Relaxed surfaces of MgNiIr (Imma)

Miller indices refer to the conventional cell with roughly a = 4.9 Å, b = 5.2 Å, c = 7.1 Å. A slab's termination, or an adsorbate's site, needn't be the most stable one. Unless it was free, the lattice is the bulk crystal's, which may come from another functional.

A (011) slab (4 Ir, 4 Mg and 4 Ni atoms), relaxed in RPBE with the first 6 atoms held:
12
Lattice="4.89 0 0 2.445 4.4352 0 0 0 21.1426" pbc="T T F"
Ni 1.222 2.128 9.78
Ni 3.667 2.128 9.78
Ir 4.89 4.346 9.78
Mg 2.445 4.332 11.362
Ir 4.89 2.838 11.882
Mg 2.445 1.344 12.401
Mg 4.89 2.804 7.345
Ir 2.445 1.374 7.646
Mg 2.445 4.296 8.251
Ir 4.89 1.258 13.897
Ni 3.659 3.519 13.894
Ni 6.121 3.519 13.894

A (011) slab (4 Ir, 4 Mg and 4 Ni atoms), relaxed in RPBE with the first 6 atoms held:
12
Lattice="4.89 0 0 2.445 4.4352 0 0 0 21.1426" pbc="T T F"
Mg 4.89 2.804 6.095
Ir 2.445 1.374 6.396
Mg 2.445 4.296 7.001
Ni 1.222 2.128 8.53
Ni 3.667 2.128 8.53
Ir 4.89 4.346 8.53
Mg 2.445 4.337 10.158
Ir 4.89 2.836 10.567
Mg 2.445 1.316 11.324
Ir 4.89 1.28 12.644
Ni 3.658 3.523 12.609
Ni 6.122 3.523 12.609

A (011) slab (4 Ir, 4 Mg and 4 Ni atoms), relaxed in RPBE with the first 6 atoms held:
12
Lattice="4.89 0 0 2.445 4.4352 0 0 0 21.1426" pbc="T T F"
Ir 4.89 1.258 5.996
Ni 3.659 3.519 5.999
Ni 6.121 3.519 5.999
Mg 2.445 1.344 7.492
Ir 4.89 2.838 8.011
Mg 2.445 4.332 8.53
Ni 1.231 2.084 10.054
Ni 3.659 2.084 10.054
Ir 4.89 4.367 10.078
Mg 2.445 4.277 11.622
Ir 2.445 1.377 12.221
Mg 4.89 2.793 12.491

A (011) slab with CO added as an adsorbate (1 C, 8 Ir, 8 Mg, 8 Ni and 1 O atoms), relaxed in RPBE with the first 12 atoms held:
26
Lattice="2.445 4.4352 0 -7.335 4.4352 0 0 0 21.1426" pbc="T T F"
Ir 0 1.258 5.996
Ni -3.659 3.519 5.999
Ni -1.231 3.519 5.999
Ni 1.231 3.519 5.999
Ir -2.445 5.693 5.996
Ni -3.676 7.954 5.999
Mg -4.89 5.779 7.492
Mg 0 5.779 7.492
Ir 0 2.838 8.011
Ir -2.445 7.273 8.011
Mg -2.445 4.332 8.53
Mg -4.89 8.767 8.53
Ni -6.099 6.519 10.046
Ni -1.235 2.065 10.057
Ir -0.007 4.347 10.115
Ir -4.885 4.365 10.08
Ni -3.674 6.517 10.052
Ni -1.209 6.508 10.058
Mg -2.433 4.295 11.584
Mg -4.902 8.733 11.591
Ir -4.891 5.832 12.22
Ir 0.004 5.9 12.34
Mg -0.006 2.816 12.493
Mg -2.438 7.253 12.495
C -2.436 1.647 14.198
O -2.432 1.727 15.369

A (011) slab with CO added as an adsorbate (1 C, 8 Ir, 8 Mg, 8 Ni and 1 O atoms), relaxed in RPBE with the first 12 atoms held:
26
Lattice="2.445 4.4352 0 -7.335 4.4352 0 0 0 21.1426" pbc="T T F"
Mg 0 2.804 6.095
Mg -2.445 7.239 6.095
Ir -4.89 5.809 6.396
Ir 0 5.809 6.396
Mg -2.445 4.296 7.001
Mg -4.89 8.731 7.001
Ni -1.222 2.128 8.53
Ir -4.89 4.346 8.53
Ir 0 4.346 8.53
Ni -6.112 6.564 8.53
Ni -3.667 6.564 8.53
Ni -1.222 6.564 8.53
Mg -4.886 8.782 10.141
Mg -2.444 4.353 10.154
Ir 0.003 2.834 10.62
Ir -2.45 7.275 10.564
Mg -4.902 5.767 11.336
Mg 0.015 5.793 11.324
Ni -3.655 3.534 12.599
Ni -1.234 3.549 12.602
Ni 1.232 3.528 12.614
Ir -2.433 5.726 12.643
Ni -3.665 7.946 12.614
Ir -0.004 1.274 12.836
C -0.019 0.861 14.66
O -0.024 0.72 15.816
